Relaxed structures from a DFT study of these cases:
- a 2-atom Ag cluster on Cu(100)
- a single Ag adatom on Cu(100)
- a 3-atom Ag cluster on Cu(100)
- a 4-atom Ag cluster on Cu(100)
- a 5-atom Ag cluster on Cu(100)
- a 6-atom Ag cluster on Cu(100)

They can include metastable forms and reference structures, such as a clean host or a free molecule. Learned potentials proposed many of the starting structures, and made any amorphous part.

A slab (Ag6Cu80), relaxed in RPBE with the first 32 atoms held:
86
Lattice="10.3891 0 0 0 10.3891 0 0 0 26.409" pbc="T T F"
Cu 0 0 2.063
Cu 2.598 0 2.063
Cu 5.194 0 2.063
Cu 7.792 0 2.063
Cu 0 2.598 2.063
Cu 2.598 2.598 2.063
Cu 5.194 2.598 2.063
Cu 7.792 2.598 2.063
Cu 0 5.194 2.063
Cu 2.598 5.194 2.063
Cu 5.194 5.194 2.063
Cu 7.792 5.194 2.063
Cu 0 7.792 2.063
Cu 2.598 7.792 2.063
Cu 5.194 7.792 2.063
Cu 7.792 7.792 2.063
Cu 1.299 1.299 3.9
Cu 3.896 1.299 3.9
Cu 6.493 1.299 3.9
Cu 9.091 1.299 3.9
Cu 1.299 3.896 3.9
Cu 3.896 3.896 3.9
Cu 6.493 3.896 3.9
Cu 9.091 3.896 3.9
Cu 1.299 6.493 3.9
Cu 3.896 6.493 3.9
Cu 6.493 6.493 3.9
Cu 9.091 6.493 3.9
Cu 1.299 9.091 3.9
Cu 3.896 9.091 3.9
Cu 6.493 9.091 3.9
Cu 9.091 9.091 3.9
Cu 2.594 0.003 5.736
Cu 5.197 0.001 5.724
Cu 7.799 -0.001 5.741
Cu 2.594 2.597 5.739
Cu 5.198 2.598 5.727
Cu 7.797 2.591 5.744
Cu 10.382 2.59 5.749
Cu 2.598 5.194 5.728
Cu 5.199 5.197 5.734
Cu 7.794 5.197 5.733
Cu 10.383 5.198 5.73
Cu 2.593 7.795 5.736
Cu 5.198 7.791 5.729
Cu 7.8 7.793 5.741
Cu 10.384 7.796 5.746
Cu 10.384 10.386 5.74
Cu 1.286 1.291 7.585
Cu 3.897 1.296 7.56
Cu 6.5 1.288 7.569
Cu 9.092 1.27 7.616
Cu 1.29 3.892 7.569
Cu 3.894 3.899 7.563
Cu 6.498 3.895 7.568
Cu 9.094 3.89 7.574
Cu 1.293 6.494 7.56
Cu 3.904 6.5 7.566
Cu 6.501 6.504 7.581
Cu 9.084 6.509 7.596
Cu 1.288 9.103 7.581
Cu 3.898 9.097 7.553
Cu 6.503 9.091 7.558
Cu 9.092 9.095 7.616
Cu 2.621 2.627 9.345
Cu 5.194 2.602 9.333
Cu 2.595 5.199 9.335
Cu 5.195 5.194 9.337
Cu 2.624 7.769 9.34
Cu 2.645 0.008 9.391
Cu 5.17 0.022 9.352
Cu 7.768 2.616 9.367
Cu 10.38 2.639 9.414
Cu 0.001 5.193 9.35
Cu 7.795 5.182 9.351
Cu 0.03 7.745 9.407
Cu 5.172 7.786 9.365
Cu 7.766 7.757 9.434
Cu 7.747 10.385 9.444
Cu 0.021 10.382 9.468
Ag 8.939 1.401 11.429
Ag 1.445 1.458 11.392
Ag 1.531 8.959 11.415
Ag 6.299 9.119 11.376
Ag 9.084 8.895 11.475
Ag 0.097 0.028 13.44

A slab (Ag6Cu80), relaxed in PBEsol with the first 32 atoms held:
86
Lattice="10.08 0 0 0 10.08 0 0 0 25.623" pbc="T T F"
Cu 0 0 2.002
Cu 2.52 0 2.002
Cu 5.04 0 2.002
Cu 7.56 0 2.002
Cu 0 2.52 2.002
Cu 2.52 2.52 2.002
Cu 5.04 2.52 2.002
Cu 7.56 2.52 2.002
Cu 0 5.04 2.002
Cu 2.52 5.04 2.002
Cu 5.04 5.04 2.002
Cu 7.56 5.04 2.002
Cu 0 7.56 2.002
Cu 2.52 7.56 2.002
Cu 5.04 7.56 2.002
Cu 7.56 7.56 2.002
Cu 1.26 1.26 3.783
Cu 3.78 1.26 3.783
Cu 6.3 1.26 3.783
Cu 8.82 1.26 3.783
Cu 1.26 3.78 3.783
Cu 3.78 3.78 3.783
Cu 6.3 3.78 3.783
Cu 8.82 3.78 3.783
Cu 1.26 6.3 3.783
Cu 3.78 6.3 3.783
Cu 6.3 6.3 3.783
Cu 8.82 6.3 3.783
Cu 1.26 8.82 3.783
Cu 3.78 8.82 3.783
Cu 6.3 8.82 3.783
Cu 8.82 8.82 3.783
Cu 2.516 0.003 5.568
Cu 5.041 0.001 5.555
Cu 2.516 2.521 5.57
Cu 5.042 2.523 5.557
Cu 7.565 2.515 5.574
Cu 10.074 2.513 5.579
Cu 2.521 5.039 5.558
Cu 5.044 5.042 5.563
Cu 7.561 5.042 5.563
Cu 10.075 5.042 5.562
Cu 2.516 7.563 5.568
Cu 5.043 7.558 5.559
Cu 7.567 7.561 5.572
Cu 10.076 7.563 5.577
Cu 7.567 10.078 5.573
Cu 10.076 10.077 5.573
Cu 3.78 1.264 7.335
Cu 6.302 1.256 7.342
Cu 1.253 3.78 7.349
Cu 3.78 3.787 7.343
Cu 6.302 3.783 7.346
Cu 1.258 6.295 7.339
Cu 3.788 6.303 7.342
Cu 3.783 8.824 7.332
Cu 6.304 8.818 7.338
Cu 8.821 1.239 7.388
Cu 1.251 1.255 7.366
Cu 8.821 3.778 7.351
Cu 6.305 6.306 7.357
Cu 8.815 6.307 7.369
Cu 1.255 8.828 7.361
Cu 8.822 8.818 7.389
Cu 2.574 0.008 9.113
Cu 5.011 0.032 9.078
Cu 5.038 2.529 9.072
Cu 7.529 2.545 9.092
Cu 2.548 2.556 9.075
Cu 10.067 2.567 9.134
Cu 0.001 5.036 9.09
Cu 2.518 5.044 9.075
Cu 5.041 5.041 9.074
Cu 7.563 5.027 9.088
Cu 0.032 7.502 9.124
Cu 2.554 7.53 9.072
Cu 7.532 7.514 9.149
Cu 5.015 7.551 9.098
Cu 7.515 10.078 9.142
Cu 0.02 10.071 9.175
Ag 8.668 1.34 11.049
Ag 1.387 1.404 11.019
Ag 1.474 8.698 11.041
Ag 6.133 8.869 10.999
Ag 8.816 8.628 11.092
Ag 0.069 0.02 12.962
